Relaxed structures from a DFT study of CH2C(O)CHCO adsorbed on Ni(111)

They can include metastable forms and reference structures, such as a clean host or a free molecule. Learned potentials proposed many of the starting structures, and made any amorphous part.

A slab (C4H3Ni64O2, net moment 38.7 μB), relaxed in rev-vdW-DF2 with the first 32 atoms held:
73
Lattice="9.8909 0 0 -4.9455 8.5658 0 0 0 22.5" pbc="T T F"
Ni 0 0 6
Ni 2.473 0 6
Ni 4.946 0 6
Ni 7.418 0 6
Ni -1.236 2.141 6
Ni 1.236 2.141 6
Ni 3.709 2.141 6
Ni 6.182 2.141 6
Ni -2.473 4.283 6
Ni 0 4.283 6
Ni 2.473 4.283 6
Ni 4.946 4.283 6
Ni -3.709 6.424 6
Ni -1.236 6.424 6
Ni 1.236 6.424 6
Ni 3.709 6.424 6
Ni 0 1.428 8.019
Ni 2.473 1.428 8.019
Ni 4.946 1.428 8.019
Ni 7.418 1.428 8.019
Ni -1.236 3.569 8.019
Ni 1.236 3.569 8.019
Ni 3.709 3.569 8.019
Ni 6.182 3.569 8.019
Ni -2.473 5.71 8.019
Ni 0 5.71 8.019
Ni 2.473 5.71 8.019
Ni 4.946 5.71 8.019
Ni -3.709 7.852 8.019
Ni -1.236 7.852 8.019
Ni 1.236 7.852 8.019
Ni 3.709 7.852 8.019
Ni 3.721 0.714 10.03
Ni 6.178 0.727 9.995
Ni 8.657 0.698 10.028
Ni -0.007 2.839 10.047
Ni 7.429 2.845 10.042
Ni 2.475 2.856 10.024
Ni 4.955 2.856 10.028
Ni 1.238 5.002 10.039
Ni 6.203 4.981 10.045
Ni -2.459 7.136 10.018
Ni 0.014 7.136 10.033
Ni 2.483 7.122 10.009
Ni 4.951 7.134 10.039
Ni 1.225 0.699 10.056
Ni -1.242 4.979 10.059
Ni 3.721 5.017 10.06
Ni 2.393 8.545 11.945
Ni 4.927 0.011 12.042
Ni 1.274 2.14 12.025
Ni 3.717 2.146 12.024
Ni 0.041 4.277 12.017
Ni 2.488 4.273 12.03
Ni 4.938 4.272 12.015
Ni -3.646 6.409 11.995
Ni -1.219 6.424 12.018
Ni -2.433 8.565 12.02
Ni -1.192 2.097 12.09
Ni 6.183 2.155 12.088
Ni 1.236 6.396 12.055
Ni 3.766 6.404 12.121
Ni -4.86 8.528 12.103
Ni -2.46 4.308 12.16
C 7.355 2.451 13.576
O 4.078 7.721 13.702
C 1.683 7.978 13.806
C 3.015 8.553 13.814
C 8.245 1.414 14.025
O 7.359 3.661 14.015
H 1.656 6.911 14.1
H 5.832 0.004 14.272
H -0.859 1.668 14.747

A slab (C4H3Ni64O2, net moment 38.7 μB), relaxed in rev-vdW-DF2 with the first 32 atoms held:
73
Lattice="9.8909 0 0 -4.9455 8.5658 0 0 0 22.5" pbc="T T F"
Ni 0 0 6
Ni 2.473 0 6
Ni 4.946 0 6
Ni 7.418 0 6
Ni -1.236 2.141 6
Ni 1.236 2.141 6
Ni 3.709 2.141 6
Ni 6.182 2.141 6
Ni -2.473 4.283 6
Ni 0 4.283 6
Ni 2.473 4.283 6
Ni 4.946 4.283 6
Ni -3.709 6.424 6
Ni -1.236 6.424 6
Ni 1.236 6.424 6
Ni 3.709 6.424 6
Ni 0 1.428 8.019
Ni 2.473 1.428 8.019
Ni 4.946 1.428 8.019
Ni 7.418 1.428 8.019
Ni -1.236 3.569 8.019
Ni 1.236 3.569 8.019
Ni 3.709 3.569 8.019
Ni 6.182 3.569 8.019
Ni -2.473 5.71 8.019
Ni 0 5.71 8.019
Ni 2.473 5.71 8.019
Ni 4.946 5.71 8.019
Ni -3.709 7.852 8.019
Ni -1.236 7.852 8.019
Ni 1.236 7.852 8.019
Ni 3.709 7.852 8.019
Ni 3.711 0.707 10.024
Ni 6.19 0.707 10.021
Ni 8.671 0.699 10.041
Ni 2.475 2.849 10.021
Ni 0.004 2.851 10.025
Ni 4.959 2.852 10.013
Ni 7.43 2.865 10.047
Ni -1.237 5.006 10.042
Ni 1.237 4.996 10.024
Ni 3.721 4.998 10.016
Ni 6.2 4.998 10.043
Ni -0.015 7.126 10.044
Ni 2.471 7.135 10.022
Ni 1.233 0.699 10.052
Ni -2.475 7.144 10.058
Ni 4.956 7.142 10.052
Ni 6.182 2.121 12.015
Ni 8.666 2.112 12.01
Ni 1.245 2.175 12.013
Ni 3.741 2.168 11.999
Ni 0.032 4.282 12.01
Ni 2.474 4.287 12.019
Ni 4.918 4.255 11.999
Ni 1.218 6.418 12.026
Ni 3.668 6.4 12.005
Ni 0.032 8.56 12.016
Ni 2.462 8.554 12.023
Ni 2.536 0.072 12.054
Ni 7.451 4.21 12.105
Ni 6.122 6.389 12.079
Ni -1.267 6.454 12.151
Ni 4.895 8.564 12.176
C -2.443 5.941 13.592
O 2.263 0.333 13.911
O -2.212 4.735 13.981
C -3.74 8.127 14.042
C -3.582 6.675 14.088
C 9.79 0.151 14.195
H -0.119 1.188 14.539
H 4.05 8.084 14.605
H 5.608 6.109 14.714

A slab (C4H3Ni64O2, net moment 39.2 μB), relaxed in rev-vdW-DF2 with the first 32 atoms held:
73
Lattice="9.8909 0 0 -4.9455 8.5658 0 0 0 22.5" pbc="T T F"
Ni 0 0 6
Ni 2.473 0 6
Ni 4.946 0 6
Ni 7.418 0 6
Ni -1.236 2.141 6
Ni 1.236 2.141 6
Ni 3.709 2.141 6
Ni 6.182 2.141 6
Ni -2.473 4.283 6
Ni 0 4.283 6
Ni 2.473 4.283 6
Ni 4.946 4.283 6
Ni -3.709 6.424 6
Ni -1.236 6.424 6
Ni 1.236 6.424 6
Ni 3.709 6.424 6
Ni 0 1.428 8.019
Ni 2.473 1.428 8.019
Ni 4.946 1.428 8.019
Ni 7.418 1.428 8.019
Ni -1.236 3.569 8.019
Ni 1.236 3.569 8.019
Ni 3.709 3.569 8.019
Ni 6.182 3.569 8.019
Ni -2.473 5.71 8.019
Ni 0 5.71 8.019
Ni 2.473 5.71 8.019
Ni 4.946 5.71 8.019
Ni -3.709 7.852 8.019
Ni -1.236 7.852 8.019
Ni 1.236 7.852 8.019
Ni 3.709 7.852 8.019
Ni 1.24 0.717 10.02
Ni 3.724 0.711 10.037
Ni 6.196 0.697 10.042
Ni 8.653 0.708 10.031
Ni 2.503 2.85 10.046
Ni 4.956 2.844 10.046
Ni 7.423 2.843 10.018
Ni 0.021 2.857 10.016
Ni -1.233 4.985 10.011
Ni -2.475 7.133 10.018
Ni 0.006 7.129 10.011
Ni 4.946 7.136 10.024
Ni 1.252 5.019 10.06
Ni 3.725 4.992 10.055
Ni 6.166 4.976 10.061
Ni 2.472 7.143 10.055
Ni 0.044 0.006 12.026
Ni 1.27 2.142 12.023
Ni 6.267 2.14 12.04
Ni -1.17 2.168 11.993
Ni -2.438 4.281 12.005
Ni 0.013 4.274 12.023
Ni 2.455 4.289 12.023
Ni -1.285 6.372 11.987
Ni 3.724 6.423 12.02
Ni 6.181 6.421 12.022
Ni -0.098 8.488 11.998
Ni -2.506 8.555 12.011
Ni 7.537 0.007 12.139
Ni 3.753 2.074 12.137
Ni 1.205 6.424 12.119
Ni 4.931 4.307 12.161
C 5.029 2.349 13.568
O 0.582 7.847 13.677
C 6.488 0.19 13.935
C 6.176 1.619 14.049
O 4.79 3.555 13.977
C 2.877 8.286 14.149
H 2.991 7.241 14.448
H 8.551 0.412 14.579
H 6.846 2.195 14.698

A slab (C4H3Ni64O2, net moment 38.4 μB), relaxed in rev-vdW-DF2 with the first 32 atoms held:
73
Lattice="9.8909 0 0 -4.9455 8.5658 0 0 0 22.5" pbc="T T F"
Ni 0 0 6
Ni 2.473 0 6
Ni 4.946 0 6
Ni 7.418 0 6
Ni -1.236 2.141 6
Ni 1.236 2.141 6
Ni 3.709 2.141 6
Ni 6.182 2.141 6
Ni -2.473 4.283 6
Ni 0 4.283 6
Ni 2.473 4.283 6
Ni 4.946 4.283 6
Ni -3.709 6.424 6
Ni -1.236 6.424 6
Ni 1.236 6.424 6
Ni 3.709 6.424 6
Ni 0 1.428 8.019
Ni 2.473 1.428 8.019
Ni 4.946 1.428 8.019
Ni 7.418 1.428 8.019
Ni -1.236 3.569 8.019
Ni 1.236 3.569 8.019
Ni 3.709 3.569 8.019
Ni 6.182 3.569 8.019
Ni -2.473 5.71 8.019
Ni 0 5.71 8.019
Ni 2.473 5.71 8.019
Ni 4.946 5.71 8.019
Ni -3.709 7.852 8.019
Ni -1.236 7.852 8.019
Ni 1.236 7.852 8.019
Ni 3.709 7.852 8.019
Ni 1.233 0.714 10.013
Ni 3.711 0.712 10.003
Ni 6.188 0.71 10.049
Ni 2.476 2.849 10.018
Ni 4.961 2.84 10.038
Ni -0.007 2.858 10.023
Ni 7.417 2.85 10.043
Ni 1.243 5.013 10.044
Ni 3.72 4.986 10.02
Ni 6.194 4.99 10.027
Ni -2.446 7.129 10.043
Ni 2.479 7.14 10.032
Ni 4.963 7.136 10.021
Ni 8.634 0.7 10.064
Ni -1.228 5.015 10.054
Ni 0.008 7.144 10.058
Ni 2.425 0.009 11.987
Ni 4.86 0.061 12.038
Ni -1.217 2.139 12.028
Ni 1.23 2.143 12.018
Ni 3.679 2.163 12.011
Ni -2.452 4.288 12.03
Ni 0.013 4.269 12.014
Ni 2.5 4.254 12.011
Ni 4.97 4.275 12.023
Ni -3.681 6.413 12.023
Ni 3.789 6.385 11.995
Ni -4.925 8.559 12.021
Ni 1.321 6.365 12.059
Ni 2.526 8.531 12.125
Ni 6.219 2.157 12.159
Ni -1.216 6.437 12.199
O 1.633 7.524 13.657
C 5.056 0.807 13.945
C 0.372 7.955 13.885
C 6.167 1.796 13.976
C -0.681 6.958 14.075
H 4.14 1.145 14.444
H -0.321 6.018 14.514
H -1.589 7.338 14.559
O 6.752 2.306 14.892
